Relaxed crystal structures

Rb2PtTe2 (Immm), relaxed in r2SCANh:
{"group": "Immm", "cell": {"a": 4.012, "b": 8.168, "c": 10.743}, "sites": [["Rb", "4i", 0, 0, 0.2984], ["Pt", "2b", 0, 0.5, 0.5], ["Te", "4g", 0, 0.2126, 0]]}

Na2HgTe2 (Ibam), relaxed in r2SCAN+rVV10:
{"group": "Ibam", "cell": {"a": 7.252, "b": 12.489, "c": 6.73}, "sites": [["Na", "8j", 0.1668, 0.3748, 0], ["Hg", "4a", 0, 0, 0.25], ["Te", "8j", 0.2339, 0.1293, 0]]}
